Relaxed structures from a DFT study of Cl at the asymmetric 52.2° grain boundary (3 -4 0)/(2 -11 10) (Σ75) in fcc Ir

They can include metastable forms and reference structures, such as a clean host or a free molecule. Learned potentials proposed many of the starting structures, and made any amorphous part.

The guest in the perfect crystal (1 Cl and 144 Ir atoms), relaxed in r2SCAN:
145
Lattice="14.1274 0 0 0.2616 14.1249 0 6.5404 -7.186 10.255" pbc="T T T"
Ir 14.366 14.105 -0.001
Ir 9.153 12.651 0.144
Ir 11.757 13.383 0.073
Ir 6.548 11.909 0.216
Ir 3.926 11.171 0.287
Ir 12.818 9.712 0.427
Ir 1.301 10.435 0.356
Ir 10.201 8.976 0.491
Ir 4.979 7.515 0.643
Ir 7.59 8.239 0.562
Ir 2.372 6.814 0.735
Ir 13.836 6.065 0.806
Ir 8.643 4.56 0.927
Ir 11.246 5.305 0.854
Ir 6.072 3.835 0.995
Ir 12.24 1.592 1.212
Ir 3.584 3.151 1.245
Ir 9.67 0.868 1.287
Ir 14.729 2.314 1.326
Ir 7.065 0.124 1.359
Ir 4.477 -0.632 1.453
Ir 2.074 12.745 1.524
Ir 10.985 11.31 1.638
Ir 13.594 12.037 1.572
Ir 8.373 10.575 1.711
Ir 5.756 9.841 1.779
Ir 14.649 8.378 1.932
Ir 3.141 9.113 1.855
Ir 12.029 7.642 1.992
Ir 6.813 6.171 2.133
Ir 9.42 6.902 2.06
Ir 4.205 5.469 2.23
Ir 15.696 4.704 2.299
Ir 10.455 3.217 2.423
Ir 13.045 3.987 2.372
Ir 7.858 2.473 2.495
Ir 5.268 1.712 2.594
Ir 14.103 0.226 2.734
Ir 2.617 0.99 2.654
Ir 8.892 -1.21 2.85
Ir 11.499 -0.477 2.78
Ir 6.281 -1.952 2.923
Ir 3.924 11.442 3.001
Ir 12.818 9.969 3.136
Ir 15.434 10.701 3.065
Ir 10.202 9.239 3.198
Ir 7.584 8.501 3.268
Ir 16.486 7.036 3.427
Ir 4.975 7.769 3.351
Ir 13.865 6.296 3.496
Ir 8.633 4.82 3.631
Ir 11.243 5.56 3.562
Ir 6.027 4.08 3.71
Ir 3.404 3.345 3.823
Ir 12.286 1.876 3.919
Ir 14.908 2.615 3.895
Ir 9.681 1.134 3.989
Ir 4.448 -0.345 4.137
Ir 7.072 0.395 4.063
Ir 15.95 -1.08 4.205
Ir 10.728 -2.548 4.334
Ir 13.337 -1.819 4.276
Ir 8.374 10.84 4.407
Ir 5.754 10.112 4.478
Ir 14.65 8.623 4.632
Ir 17.264 9.367 4.558
Ir 12.038 7.89 4.69
Ir 6.8 6.415 4.832
Ir 9.413 7.158 4.76
Ir 4.187 5.688 4.922
Ir 15.701 4.945 4.994
Ir 10.465 3.48 5.122
Ir 13.077 4.213 5.064
Ir 7.851 2.736 5.195
Ir 16.741 1.262 5.347
Ir 5.233 1.99 5.276
Ir 14.125 0.525 5.42
Ir 8.903 -0.942 5.549
Ir 11.516 -0.203 5.478
Ir 6.278 -1.678 5.617
Ir 17.781 -2.417 5.691
Ir 12.566 -3.898 5.835
Ir 15.172 -3.157 5.765
Ir 7.584 8.758 5.931
Ir 10.207 9.487 5.859
Ir 4.96 8.023 6.044
Ir 16.482 7.282 6.123
Ir 13.872 6.543 6.192
Ir 8.629 5.066 6.327
Ir 11.25 5.806 6.258
Ir 6.012 4.334 6.402
Ir 17.531 3.602 6.486
Ir 12.297 2.133 6.618
Ir 14.913 2.864 6.556
Ir 9.681 1.402 6.689
Ir 4.445 -0.07 6.831
Ir 7.064 0.66 6.753
Ir 15.962 -0.812 6.904
Ir 10.749 -2.248 7.02
Ir 13.354 -1.546 6.974
Ir 8.108 -3.013 7.1
Ir 5.457 -3.735 7.16
Ir 16.995 -4.495 7.259
Ir 14.659 8.885 7.331
Ir 12.069 8.116 7.382
Ir 6.782 6.633 7.524
Ir 9.419 7.399 7.455
Ir 18.302 5.932 7.621
Ir 15.695 5.2 7.693
Ir 10.465 3.725 7.822
Ir 13.086 4.461 7.762
Ir 7.846 2.99 7.899
Ir 16.742 1.528 8.043
Ir 5.231 2.262 7.975
Ir 14.13 0.792 8.116
Ir 8.914 -0.642 8.229
Ir 11.52 0.065 8.182
Ir 6.248 -1.39 8.301
Ir 10.123 -4.337 8.428
Ir 17.788 -2.147 8.395
Ir 7.142 -5.174 8.508
Ir 12.613 -3.615 8.542
Ir 15.183 -2.891 8.467
Ir 18.781 -5.857 8.759
Ir 16.471 7.542 8.827
Ir 11.279 6.037 8.948
Ir 13.869 6.798 8.9
Ir 8.616 5.289 9.019
Ir 20.136 4.588 9.111
Ir 17.525 3.864 9.192
Ir 12.297 2.39 9.327
Ir 14.914 3.126 9.263
Ir 9.686 1.668 9.398
Ir 18.567 0.193 9.538
Ir 7.061 0.932 9.466
Ir 15.962 -0.549 9.61
Ir 13.357 -1.281 9.681
Ir 8.042 -2.508 9.805
Ir 10.749 -2.002 9.754
Ir 19.594 -3.489 9.896
Ir 14.399 -4.976 10.042
Cl 8.632 -4.604 10.004
Ir 16.994 -4.232 9.967
Ir 11.8 -5.719 10.113
Ir 9.225 -6.7 10.204

The guest in the perfect crystal (1 Cl and 143 Ir atoms), relaxed in r2SCAN:
144
Lattice="14.1274 0 0 0.2616 14.1249 0 6.5404 -7.186 10.255" pbc="T T T"
Ir 9.152 12.649 0.145
Ir 11.772 13.384 0.074
Ir 6.556 11.914 0.215
Ir 3.929 11.173 0.289
Ir 12.82 9.71 0.428
Ir 1.291 10.461 0.355
Ir 10.205 8.972 0.501
Ir 4.97 7.494 0.641
Ir 7.586 8.23 0.57
Ir 2.352 6.761 0.715
Ir 13.862 6.025 0.784
Ir 8.624 4.553 0.925
Ir 11.245 5.289 0.857
Ir 6.016 3.812 0.998
Ir 3.408 3.086 1.073
Ir 12.242 1.621 1.233
Ir 14.89 2.396 1.219
Ir 9.678 0.865 1.282
Ir 4.46 -0.616 1.437
Ir 7.065 0.132 1.357
Ir 2.114 12.738 1.533
Ir 10.99 11.31 1.638
Ir 13.602 12.045 1.57
Ir 8.372 10.566 1.713
Ir 5.758 9.833 1.78
Ir 14.648 8.363 1.925
Ir 3.138 9.098 1.851
Ir 12.032 7.626 1.996
Ir 6.798 6.154 2.147
Ir 9.416 6.891 2.066
Ir 4.18 5.416 2.21
Ir 15.696 4.684 2.284
Ir 10.454 3.215 2.432
Ir 13.071 3.96 2.363
Ir 7.843 2.47 2.493
Ir 2.608 0.985 2.643
Ir 5.23 1.732 2.568
Ir 11.523 -0.479 2.758
Ir 14.117 0.245 2.768
Ir 6.283 -1.948 2.92
Ir 8.895 -1.211 2.851
Ir 3.934 11.433 3.002
Ir 12.818 9.96 3.141
Ir 15.432 10.701 3.064
Ir 10.201 9.228 3.206
Ir 4.968 7.756 3.345
Ir 7.586 8.495 3.278
Ir 16.484 7.028 3.424
Ir 13.867 6.288 3.495
Ir 8.638 4.803 3.625
Ir 11.249 5.552 3.566
Ir 6.015 4.071 3.703
Ir 3.401 3.335 3.779
Ir 12.295 1.865 3.922
Ir 14.913 2.606 3.867
Ir 9.68 1.129 3.987
Ir 4.447 -0.348 4.137
Ir 7.064 0.391 4.059
Ir 15.958 -1.087 4.21
Ir 10.726 -2.555 4.343
Ir 13.338 -1.821 4.278
Ir 8.375 10.836 4.414
Ir 5.748 10.104 4.479
Ir 14.652 8.622 4.634
Ir 17.265 9.358 4.56
Ir 12.037 7.896 4.696
Ir 6.799 6.415 4.828
Ir 9.417 7.152 4.772
Ir 4.185 5.677 4.915
Ir 15.699 4.946 4.992
Ir 10.465 3.467 5.128
Ir 13.08 4.208 5.062
Ir 7.846 2.729 5.2
Ir 16.744 1.257 5.347
Ir 5.231 1.994 5.268
Ir 14.125 0.525 5.43
Ir 11.508 -0.215 5.485
Ir 6.28 -1.685 5.624
Ir 8.897 -0.947 5.552
Ir 17.792 -2.423 5.702
Ir 12.558 -3.897 5.845
Ir 15.178 -3.163 5.776
Ir 10.205 9.489 5.914
Ir 7.587 8.757 5.965
Ir 16.479 7.281 6.127
Ir 4.965 8.021 6.053
Ir 13.865 6.545 6.201
Ir 8.633 5.067 6.331
Ir 11.25 5.809 6.266
Ir 6.016 4.333 6.41
Ir 17.53 3.6 6.484
Ir 12.287 2.131 6.632
Ir 14.914 2.864 6.557
Ir 9.678 1.384 6.693
Ir 18.577 -0.073 6.843
Ir 7.065 0.65 6.765
Ir 15.959 -0.821 6.914
Ir 13.34 -1.559 6.982
Ir 8.11 -3.028 7.122
Ir 10.725 -2.292 7.051
Ir 5.485 -3.755 7.185
Ir 16.994 -4.495 7.257
Ir 14.645 8.886 7.339
Ir 12.032 8.145 7.406
Ir 6.793 6.65 7.495
Ir 9.411 7.398 7.479
Ir 18.327 5.94 7.642
Ir 15.697 5.2 7.695
Ir 10.474 3.718 7.829
Ir 13.084 4.466 7.766
Ir 7.846 2.99 7.907
Ir 5.231 2.25 7.973
Ir 14.128 0.781 8.111
Ir 16.741 1.519 8.053
Ir 11.511 0.047 8.194
Ir 6.277 -1.425 8.336
Ir 8.891 -0.689 8.26
Ir 17.788 -2.158 8.406
Ir 12.555 -3.638 8.549
Ir 15.165 -2.896 8.479
Ir 7.303 -5.07 8.605
Ir 9.95 -4.364 8.615
Ir 18.78 -5.832 8.739
Ir 16.48 7.542 8.832
Ir 13.868 6.809 8.903
Ir 8.655 5.285 9.016
Ir 11.26 6.06 8.967
Ir 20.143 4.595 9.116
Ir 17.533 3.863 9.191
Ir 12.3 2.384 9.334
Ir 14.913 3.12 9.264
Ir 9.679 1.65 9.402
Ir 18.573 0.179 9.546
Ir 7.062 0.916 9.474
Ir 15.958 -0.559 9.616
Ir 13.341 -1.293 9.686
Ir 8.113 -2.755 9.831
Ir 10.725 -2.028 9.759
Ir 19.607 -3.512 9.903
Ir 14.392 -4.978 10.044
Ir 16.995 -4.234 9.97
Ir 11.773 -5.714 10.115
Cl 6.911 -6.722 10.214
Ir 9.241 -6.491 10.191
